Relaxed structures: Pmmn Cu3Sn(001) on Pnma TiSi(001)

4 cells of Cu3Sn(001) on 4 of TiSi(001), with [1-10] along [010]; the film is strained by +4.6% and −3.6% in the plane and −0.3% along its normal. The learned potential PET-MAD placed the film on the substrate, for up to three pairs of terminations. DFT then relaxed up to 6 Å on each side of the interface, with the rest of the substrate held and the rest of the film rigid, and the same atoms of each slab alone.

The interface (72 Cu, 40 Si, 24 Sn and 40 Ti atoms), relaxed in r2SCAN+rVV10:
176
Lattice="-7.2539 0 0 -3.6269 -12.9997 0 0 0 40.32" pbc="T T F"
Si -8.162 -12.784 7.43
Si -4.535 -12.784 7.43
Si -8.162 -6.284 7.43
Si -4.535 -6.284 7.43
Ti -9.977 -11.092 7.528
Ti -6.35 -11.092 7.528
Ti -6.35 -4.592 7.528
Ti -2.723 -4.592 7.528
Si -8.163 -9.445 8.354
Si -4.536 -9.445 8.354
Si -4.536 -2.946 8.354
Si -0.909 -2.946 8.354
Ti -6.349 -7.617 8.589
Ti -2.722 -7.617 8.589
Ti -6.349 -1.117 8.589
Ti -2.722 -1.117 8.589
Ti -8.162 -11.836 9.877
Ti -4.535 -11.836 9.877
Si -9.975 -10.018 9.912
Si -6.348 -10.018 9.912
Ti -8.162 -5.337 9.877
Ti -4.535 -5.337 9.877
Si -6.348 -3.519 9.912
Si -2.721 -3.519 9.912
Ti -8.161 -8.597 11.037
Ti -4.534 -8.597 11.037
Si -6.348 -6.786 10.988
Si -2.721 -6.786 10.988
Ti -4.534 -2.097 11.037
Ti -0.907 -2.097 11.037
Si -6.348 -0.286 10.988
Si -2.721 -0.286 10.988
Ti -9.974 -10.892 12.325
Ti -6.347 -10.892 12.325
Ti -6.347 -4.393 12.325
Ti -2.72 -4.393 12.325
Si -8.161 -12.713 12.408
Si -4.534 -12.713 12.408
Si -8.161 -6.214 12.408
Si -4.534 -6.214 12.408
Si -8.161 -9.464 13.458
Si -4.534 -9.464 13.458
Ti -6.346 -7.644 13.536
Ti -2.716 -7.645 13.54
Si -4.534 -2.964 13.458
Si -0.907 -2.964 13.458
Ti -6.345 -1.161 13.51
Ti -2.717 -1.161 13.505
Ti -8.154 -11.846 14.806
Ti -4.537 -11.849 14.79
Ti -8.169 -5.366 14.843
Ti -4.538 -5.371 14.831
Si -9.972 -10.03 14.908
Si -6.351 -10.023 14.898
Si -6.345 -3.551 14.93
Si -2.727 -3.535 14.888
Si -6.322 -0.29 15.891
Si -2.734 -0.303 15.885
Si -6.361 -6.8 15.959
Si -2.717 -6.807 15.958
Ti -0.91 -2.115 16.045
Ti -8.163 -8.639 16.137
Ti -4.542 -8.636 16.083
Ti -4.528 -2.114 16.082
Si -4.532 -12.739 17.211
Si -8.128 -12.697 17.329
Ti -9.928 -10.895 17.306
Ti -6.364 -10.869 17.285
Ti -2.753 -4.315 17.287
Si -8.182 -6.236 17.405
Si -4.532 -6.24 17.354
Ti -6.374 -4.388 17.392
Ti -6.349 -1.116 18.398
Si -4.5 -9.665 18.516
Ti -6.286 -7.763 18.464
Ti -2.752 -7.733 18.515
Si -0.92 -2.879 18.523
Ti -2.734 -1.063 18.513
Si -4.597 -2.943 18.576
Si -8.162 -9.514 18.73
Cu -4.595 -11.991 19.277
Cu -4.135 -5.308 19.429
Cu -8.675 -5.101 19.389
Sn -8.962 -11.981 20.003
Cu -6.342 -10.356 20.086
Cu -6.425 -3.287 20.101
Sn -6.525 -5.805 20.591
Sn -2.809 -3.111 20.557
Cu -0.55 -1.17 20.555
Sn -4.582 -8.153 20.741
Cu -4.917 -1.429 20.833
Cu -9.446 -9.489 20.944
Cu -2.377 -6.677 20.938
Cu -6.308 -12.782 20.967
Cu -7.37 -8.24 20.976
Cu -4.172 -11.028 21.348
Cu -8.133 -4.045 21.939
Cu -7.817 -11.151 22.248
Cu -9.968 -12.749 22.4
Cu -5.712 -9.627 22.618
Cu -1.849 -1.676 22.579
Cu -8.071 -6.376 22.759
Cu -5.869 -4.722 22.834
Cu -3.195 -8.027 22.868
Cu -4.037 -3.001 22.851
Sn -6.53 -2.231 23.139
Cu -4.037 -0.559 23.112
Cu -5.682 -7.157 23.293
Cu -2.982 -10.461 23.389
Sn -3.32 -5.46 23.392
Sn -5.333 -12.125 23.463
Sn -8.037 -8.861 23.521
Sn -8.909 -12.096 24.963
Sn -4.449 -8.831 25.029
Sn -7.144 -5.534 25.036
Sn -2.6 -2.336 25.001
Cu -4.895 -3.929 25.145
Cu -6.665 -10.45 25.222
Cu -2.151 -7.173 25.203
Cu -0.307 -0.728 25.216
Cu -6.445 -12.863 25.876
Cu -4.192 -11.279 25.88
Cu -9.165 -9.613 25.876
Cu -6.912 -8.029 25.88
Cu -4.632 -6.363 25.876
Cu -2.378 -4.779 25.88
Cu -7.352 -3.113 25.876
Cu -5.098 -1.529 25.88
Cu -10.07 -12.863 27.34
Cu -7.818 -11.279 27.34
Cu -5.537 -9.613 27.34
Cu -3.284 -8.03 27.34
Cu -8.257 -6.363 27.34
Cu -6.005 -4.78 27.34
Cu -3.723 -3.113 27.34
Cu -1.471 -1.53 27.34
Cu -3.052 -10.447 28.047
Cu -5.772 -7.197 28.047
Cu -1.238 -3.947 28.047
Cu -3.958 -0.697 28.047
Sn -5.319 -12.07 28.227
Sn -8.039 -8.82 28.227
Sn -3.505 -5.571 28.227
Sn -6.225 -2.321 28.227
Sn -8.946 -12.073 29.722
Sn -4.413 -8.823 29.722
Sn -7.133 -5.573 29.722
Sn -2.599 -2.323 29.722
Cu -6.68 -10.446 29.944
Cu -2.146 -7.197 29.944
Cu -4.866 -3.947 29.944
Cu -0.333 -0.697 29.944
Cu -6.416 -12.833 30.581
Cu -4.228 -11.313 30.587
Cu -9.136 -9.583 30.581
Cu -6.948 -8.063 30.587
Cu -4.603 -6.333 30.581
Cu -2.414 -4.813 30.587
Cu -7.323 -3.083 30.581
Cu -5.134 -1.563 30.587
Cu -10.051 -12.876 32.076
Cu -7.842 -11.268 32.074
Cu -5.517 -9.626 32.076
Cu -3.309 -8.018 32.074
Cu -8.237 -6.377 32.076
Cu -6.029 -4.769 32.074
Cu -3.704 -3.127 32.076
Cu -1.495 -1.519 32.074
Cu -3.052 -10.447 32.592
Cu -5.772 -7.197 32.592
Cu -1.239 -3.947 32.592
Cu -3.959 -0.698 32.592
Sn -5.325 -12.072 33.027
Sn -8.045 -8.822 33.027
Sn -3.511 -5.572 33.027
Sn -6.232 -2.322 33.027

The strained slab of Pmmn Cu3Sn(001) alone (72 Cu and 24 Sn atoms), relaxed in r2SCAN+rVV10:
96
Lattice="-7.2539 0 0 -3.6269 -12.9997 0 0 0 25.92" pbc="T T F"
Sn -8.946 -12.056 6.417
Sn -4.412 -8.806 6.417
Sn -7.133 -5.556 6.417
Sn -2.599 -2.306 6.417
Cu -6.679 -10.431 6.953
Cu -2.146 -7.181 6.953
Cu -4.866 -3.931 6.953
Cu -0.332 -0.681 6.953
Cu -6.483 -12.887 7.481
Cu -4.156 -11.224 7.481
Cu -9.203 -9.638 7.481
Cu -6.876 -7.974 7.481
Cu -4.67 -6.388 7.481
Cu -2.342 -4.724 7.481
Cu -7.39 -3.138 7.481
Cu -5.062 -1.474 7.481
Cu -10.008 -12.811 8.917
Cu -7.884 -11.301 8.918
Cu -5.474 -9.561 8.917
Cu -3.351 -8.051 8.918
Cu -8.194 -6.311 8.917
Cu -6.071 -4.801 8.918
Cu -3.661 -3.061 8.917
Cu -1.537 -1.551 8.918
Cu -3.053 -10.431 9.663
Cu -5.773 -7.181 9.663
Cu -1.239 -3.931 9.663
Cu -3.959 -0.681 9.663
Sn -5.319 -12.056 9.787
Sn -8.04 -8.806 9.787
Sn -3.506 -5.556 9.787
Sn -6.226 -2.306 9.787
Sn -8.948 -12.057 11.348
Sn -4.414 -8.807 11.348
Sn -7.135 -5.557 11.348
Sn -2.601 -2.307 11.348
Cu -6.681 -10.431 11.501
Cu -2.147 -7.181 11.501
Cu -4.867 -3.932 11.501
Cu -0.334 -0.682 11.501
Cu -6.448 -12.849 12.212
Cu -4.195 -11.265 12.216
Cu -9.168 -9.599 12.212
Cu -6.915 -8.015 12.216
Cu -4.635 -6.349 12.212
Cu -2.381 -4.765 12.216
Cu -7.355 -3.099 12.212
Cu -5.101 -1.515 12.216
Cu -10.073 -12.849 13.677
Cu -7.821 -11.265 13.677
Cu -5.54 -9.599 13.677
Cu -3.287 -8.015 13.677
Cu -8.26 -6.349 13.677
Cu -6.008 -4.765 13.677
Cu -3.726 -3.099 13.677
Cu -1.474 -1.516 13.677
Cu -3.055 -10.432 14.384
Cu -5.775 -7.182 14.384
Cu -1.241 -3.933 14.384
Cu -3.961 -0.683 14.384
Sn -5.322 -12.056 14.563
Sn -8.042 -8.806 14.563
Sn -3.508 -5.556 14.563
Sn -6.228 -2.307 14.563
Sn -8.949 -12.059 16.059
Sn -4.416 -8.809 16.059
Sn -7.136 -5.559 16.059
Sn -2.602 -2.309 16.059
Cu -6.683 -10.432 16.281
Cu -2.149 -7.182 16.281
Cu -4.869 -3.932 16.281
Cu -0.336 -0.682 16.281
Cu -6.419 -12.819 16.918
Cu -4.231 -11.299 16.924
Cu -9.139 -9.569 16.918
Cu -6.951 -8.049 16.924
Cu -4.606 -6.319 16.918
Cu -2.417 -4.799 16.924
Cu -7.326 -3.069 16.918
Cu -5.137 -1.549 16.924
Cu -10.054 -12.862 18.413
Cu -7.845 -11.254 18.41
Cu -5.52 -9.612 18.413
Cu -3.312 -8.004 18.41
Cu -8.24 -6.362 18.413
Cu -6.032 -4.754 18.41
Cu -3.707 -3.112 18.413
Cu -1.498 -1.504 18.41
Cu -3.055 -10.433 18.929
Cu -5.775 -7.183 18.929
Cu -1.242 -3.933 18.929
Cu -3.962 -0.683 18.929
Sn -5.328 -12.057 19.363
Sn -8.048 -8.808 19.363
Sn -3.514 -5.558 19.363
Sn -6.235 -2.308 19.363
